Relaxed structures from a DFT study of a free-standing (112) film of 16 cation layers cut from tetragonal (P42/nmc) Hf0.5Zr0.5O2; indexed on a 3.6 × 3.6 × 5.2 Å cell, Hf and Zr in alternate planes, bare

They can include metastable forms, forms that only their symmetry keeps from distorting, and reference structures, such as a clean host or a free molecule. Many lattices were held, and may come from another functional. Learned potentials proposed many of the starting structures, and made any amorphous part.

A film (16 Hf, 64 O and 16 Zr atoms), relaxed in r2SCAN+rVV10:
96
Lattice="5.0625 0 0 0 7.2434 0 0 0 42.5" pbc="T T F"
O 2.018 2.173 6.984
O 4.436 5.131 7.277
Zr 2.884 0.596 7.768
Hf 2.979 3.86 7.788
O 1.999 5.908 7.751
O 4.279 2.26 7.868
Zr 0.357 5.63 8.941
O 4.388 0.132 9.146
O 1.517 3.733 9.268
O 1.829 0.834 9.475
Hf 0.181 2.119 9.603
O 4.017 4.112 9.665
O 1.287 5.787 10.945
O 3.948 1.894 11.126
Zr 2.554 4.17 11.231
Hf 2.544 0.386 11.409
O 1.378 2.393 11.509
O 3.712 5.997 11.563
O 1.219 0.249 12.949
O 3.814 3.869 12.901
Zr 5.059 2.257 13.079
Hf 5.026 5.864 13.086
O 1.309 4.331 13.21
O 3.754 0.64 13.295
O 1.305 2.172 14.704
O 3.826 5.719 14.732
Zr 2.513 0.502 14.946
Hf 2.523 4.111 14.883
O 3.827 2.51 15.096
O 1.303 6.08 15.116
O 1.292 3.957 16.543
O 3.805 0.36 16.551
Hf 5.058 2.366 16.728
Zr 0.003 5.965 16.721
O 1.277 0.75 16.892
O 3.82 4.33 16.911
O 3.8 2.198 18.351
O 1.274 5.847 18.352
Hf 2.528 0.58 18.537
Zr 2.531 4.204 18.53
O 1.27 2.568 18.717
O 3.799 6.206 18.722
O 1.26 0.431 20.159
O 3.796 4.069 20.17
Zr 5.057 2.433 20.343
Hf 5.056 6.056 20.349
O 3.79 0.801 20.519
O 1.265 4.44 20.526
O 1.258 2.301 21.981
O 3.795 5.905 21.974
Zr 2.525 0.667 22.157
Hf 2.524 4.289 22.152
O 3.791 2.67 22.341
O 1.264 6.276 22.33
O 3.8 0.533 23.783
O 1.265 4.14 23.779
Hf 5.058 2.522 23.963
Zr 5.061 6.14 23.97
O 1.267 0.904 24.149
O 3.803 4.499 24.148
O 3.806 2.353 25.608
O 1.287 6.016 25.59
Hf 2.525 0.737 25.771
Zr 2.533 4.381 25.78
O 1.273 2.743 25.949
O 3.821 6.389 25.958
O 1.292 0.594 27.404
O 3.833 4.266 27.384
Zr 5.043 2.6 27.554
Hf 5.053 6.235 27.617
O 3.834 0.934 27.796
O 1.294 4.629 27.769
O 1.219 2.466 29.207
O 3.837 6.018 29.29
Zr 2.524 0.849 29.42
Hf 2.493 4.486 29.416
O 3.748 2.857 29.554
O 1.28 6.481 29.598
O 1.177 4.354 30.937
O 3.902 0.714 30.992
Hf 0.01 2.722 31.092
Zr 0.021 6.184 31.269
O 1.408 1.208 31.374
O 3.814 4.567 31.554
O 1.483 6.238 32.836
Hf 2.708 0.987 32.896
O 4.353 2.276 33.025
O 4.046 6.619 33.234
O 1.851 2.974 33.35
Zr 2.886 4.719 33.558
O 1.745 0.847 34.633
Zr 0.349 2.509 34.73
O 4.529 4.443 34.748
Hf 0.445 6.49 34.713
O 1.903 5.218 35.222
O 4.545 0.934 35.516

A film (16 Hf, 64 O and 16 Zr atoms), relaxed in r2SCAN+rVV10:
96
Lattice="5.0625 0 0 0 7.2434 0 0 0 42.5" pbc="T T F"
O 2.065 2.166 6.977
O 4.484 5.12 7.27
O 2.047 5.902 7.747
Zr 2.93 0.591 7.763
Hf 3.025 3.853 7.782
O 4.325 2.255 7.863
Zr 0.404 5.621 8.935
O 4.44 0.125 9.136
O 1.563 3.725 9.262
O 1.879 0.832 9.471
Hf 0.227 2.111 9.598
O 4.062 4.105 9.661
O 1.336 5.784 10.936
O 3.996 1.882 11.123
Zr 2.598 4.167 11.225
Hf 2.584 0.379 11.407
O 1.423 2.388 11.507
O 3.758 5.994 11.56
O 1.256 0.242 12.945
O 3.853 3.864 12.897
Zr 0.036 2.252 13.073
Hf 5.061 5.859 13.091
O 1.347 4.329 13.207
O 3.79 0.636 13.296
O 1.34 2.167 14.701
O 3.856 5.713 14.733
Zr 2.548 0.499 14.945
Hf 2.555 4.105 14.883
O 3.861 2.508 15.097
O 1.333 6.079 15.116
O 1.325 3.952 16.543
O 3.838 0.357 16.551
Hf 0.025 2.363 16.732
Zr 0.036 5.963 16.723
O 1.309 0.749 16.895
O 3.854 4.328 16.917
O 3.829 2.194 18.355
O 1.303 5.842 18.356
Hf 2.555 0.579 18.542
Zr 2.563 4.202 18.535
O 1.299 2.568 18.723
O 3.828 6.206 18.727
O 1.287 0.429 20.163
O 3.824 4.067 20.176
Zr 0.025 2.433 20.351
Hf 0.021 6.054 20.354
O 3.817 0.803 20.528
O 1.292 4.44 20.536
O 1.284 2.295 21.992
O 3.819 5.908 21.978
Zr 2.556 0.669 22.166
Hf 2.551 4.288 22.164
O 1.286 6.282 22.34
O 3.815 2.67 22.353
O 3.816 0.532 23.803
O 1.278 4.143 23.779
Hf 0.018 2.519 23.981
Zr 0.019 6.144 23.972
O 1.279 0.893 24.173
O 3.808 4.519 24.151
O 3.79 2.387 25.587
O 1.256 5.98 25.638
Hf 2.541 0.768 25.801
Zr 2.551 4.361 25.787
O 1.251 2.761 25.958
O 3.791 6.382 25.985
O 1.224 0.637 27.377
O 3.768 4.225 27.44
Zr 0.015 2.619 27.626
Hf 0.038 6.219 27.563
O 3.752 1.029 27.772
O 1.232 4.56 27.826
O 3.847 6.095 29.189
O 1.19 2.373 29.333
Zr 2.582 0.876 29.445
Hf 2.537 4.5 29.448
O 1.323 6.469 29.541
O 3.756 2.894 29.675
O 3.929 0.751 30.95
O 1.108 4.317 30.975
Zr 0.001 6.336 31.089
Hf 0.014 2.537 31.284
O 3.549 4.936 31.371
O 1.294 0.94 31.598
O 3.61 2.639 32.833
Zr 2.355 4.627 32.949
O 0.665 5.86 33.029
O 1.035 2.981 33.232
O 3.19 6.664 33.438
Hf 2.215 1.169 33.573
O 0.571 0.797 34.747
O 3.371 4.518 34.656
Hf 4.747 6.165 34.716
Zr 4.666 2.902 34.776
O 3.162 1.699 35.256
O 0.585 4.603 35.523

A film (16 Hf, 64 O and 16 Zr atoms), relaxed in r2SCAN+rVV10:
96
Lattice="5.0625 0 0 0 7.2434 0 0 0 42.6" pbc="T T F"
O 3.149 5.755 7.02
O 0.671 1.419 7.3
Zr 2.176 0.213 7.775
O 3.142 2.319 7.808
Hf 2.256 4.195 7.838
O 0.88 5.84 7.903
Hf 4.786 1.948 8.983
O 0.704 3.693 9.126
O 3.606 0.132 9.319
O 3.242 4.498 9.523
Zr 4.929 5.733 9.611
O 1.119 0.478 9.723
O 3.864 2.171 10.957
O 1.066 5.43 11.188
Hf 2.584 0.575 11.271
Zr 2.571 4.02 11.463
O 1.439 2.361 11.611
O 3.684 6.04 11.579
O 1.272 0.218 12.889
O 3.891 3.888 13.012
Zr 0.09 2.239 13.115
Hf 0.045 5.86 13.111
O 3.769 0.734 13.226
O 1.353 4.261 13.368
O 3.801 5.792 14.732
O 1.263 2.085 14.787
Zr 2.585 0.49 14.929
Hf 2.606 4.133 14.993
O 1.275 6.128 15.118
O 3.798 2.475 15.176
O 3.82 0.349 16.598
O 1.3 3.969 16.574
Hf 0.047 2.341 16.756
Zr 0.057 5.99 16.772
O 3.828 4.368 16.919
O 1.296 0.721 16.969
O 3.847 2.213 18.384
O 1.315 5.832 18.406
Hf 2.585 0.586 18.576
Zr 2.587 4.204 18.582
O 1.321 2.573 18.754
O 3.847 6.207 18.776
O 1.319 0.435 20.203
O 3.852 4.067 20.216
Zr 0.059 2.436 20.39
Hf 0.056 6.06 20.392
O 3.85 0.81 20.562
O 1.323 4.439 20.577
O 1.32 2.301 22.029
O 3.858 5.908 22.019
Zr 2.591 0.67 22.205
Hf 2.588 4.293 22.201
O 3.854 2.674 22.392
O 1.328 6.28 22.378
O 3.866 0.536 23.832
O 1.332 4.141 23.829
Hf 0.06 2.524 24.012
Zr 0.067 6.143 24.021
O 1.334 0.908 24.2
O 3.87 4.504 24.198
O 1.356 6.02 25.638
O 3.874 2.355 25.659
Hf 2.592 0.741 25.822
Zr 2.601 4.384 25.83
O 1.341 2.747 26.002
O 3.89 6.394 26.011
O 3.898 4.268 27.438
O 1.362 0.597 27.456
Zr 0.051 2.604 27.61
Hf 0.058 6.242 27.67
O 1.36 4.634 27.821
O 3.905 0.937 27.852
O 1.293 2.47 29.258
O 3.91 6.02 29.346
Zr 2.599 0.852 29.479
Hf 2.564 4.489 29.463
O 3.821 2.862 29.61
O 1.354 6.485 29.654
O 3.982 0.717 31.047
O 1.258 4.356 30.993
Hf 0.086 2.727 31.148
Zr 0.098 6.184 31.327
O 1.491 1.218 31.429
O 3.898 4.567 31.616
O 1.56 6.244 32.893
Hf 2.787 0.993 32.953
O 4.437 2.274 33.082
O 4.124 6.624 33.292
O 1.935 2.979 33.413
Zr 2.963 4.727 33.616
O 1.822 0.851 34.689
Zr 0.428 2.513 34.789
O 4.607 4.447 34.803
Hf 0.522 6.495 34.772
O 1.981 5.226 35.282
O 4.626 0.939 35.58

A film (16 Hf, 64 O and 16 Zr atoms), relaxed in r2SCAN+rVV10:
96
Lattice="5.0625 0 0 0 7.2434 0 0 0 41.7" pbc="T T F"
O 3.885 5.57 7.011
O 1.019 1.213 7.056
O 1.438 5.68 7.207
Zr 2.601 0.12 7.47
Hf 2.685 4.008 7.471
O 3.533 2.129 7.567
O 0.894 3.592 8.375
Hf 0.155 1.769 8.827
Zr 0.137 5.563 8.779
O 3.929 0.014 9.122
O 1.424 0.075 9.245
O 3.405 4.418 9.232
O 3.936 2.13 10.596
O 1.403 2.225 10.74
O 0.828 4.977 10.673
Hf 2.683 0.444 10.911
Zr 2.649 3.897 11.08
O 3.38 5.874 11.519
O 0.853 0.105 11.983
Zr 0.14 2.051 12.461
Hf 0.13 5.558 12.59
O 3.348 1.025 12.816
O 3.923 3.738 12.774
O 1.394 3.852 12.877
O 0.804 1.496 14.319
O 3.928 5.899 14.263
O 1.394 6.005 14.385
Hf 2.661 4.202 14.541
Zr 2.663 0.452 14.658
O 3.359 2.406 15.176
O 0.835 3.875 15.617
Zr 0.135 5.831 16.121
Hf 0.125 2.084 16.248
O 3.92 0.271 16.396
O 1.394 0.386 16.509
O 3.337 4.792 16.457
O 3.925 2.421 17.908
O 1.389 2.534 18.027
O 0.803 5.263 17.963
Hf 2.656 0.725 18.168
Zr 2.663 4.221 18.296
O 3.363 6.177 18.808
O 0.833 0.399 19.255
Zr 0.132 2.355 19.766
Hf 0.123 5.853 19.892
O 3.919 4.042 20.035
O 3.334 1.315 20.097
O 1.392 4.156 20.152
O 3.922 6.19 21.55
O 0.802 1.787 21.606
O 1.387 6.304 21.668
Hf 2.654 4.493 21.81
Zr 2.663 0.747 21.937
O 3.363 2.703 22.449
O 0.832 4.168 22.896
Zr 0.13 6.124 23.407
Hf 0.124 2.378 23.534
O 3.919 0.569 23.677
O 3.333 5.083 23.739
O 1.393 0.681 23.794
O 3.923 2.716 25.193
O 0.804 5.554 25.246
O 1.387 2.831 25.307
Hf 2.654 1.019 25.455
Zr 2.666 4.515 25.582
O 3.364 6.472 26.087
O 0.826 0.697 26.528
Zr 0.129 2.652 27.045
Hf 0.129 6.145 27.162
O 3.923 4.341 27.318
O 3.333 1.608 27.384
O 1.396 4.447 27.439
O 3.922 6.494 28.825
O 0.814 2.078 28.886
O 1.389 6.608 28.929
Hf 2.659 4.789 29.113
Zr 2.67 1.051 29.242
O 3.381 2.998 29.721
O 0.847 4.472 30.185
Zr 0.115 6.449 30.623
Hf 0.15 2.659 30.791
O 3.932 0.878 30.964
O 3.358 5.369 31.029
O 1.403 0.971 31.106
O 3.953 3.026 32.458
O 0.873 5.929 32.47
O 1.397 3.087 32.581
Hf 2.684 1.332 32.875
Zr 2.667 4.781 32.924
O 3.424 6.753 33.329
O 1.004 0.973 34.14
Zr 0.068 2.981 34.232
Hf 0.153 6.338 34.231
O 3.969 4.666 34.496
O 3.551 1.887 34.647
O 1.354 4.774 34.689
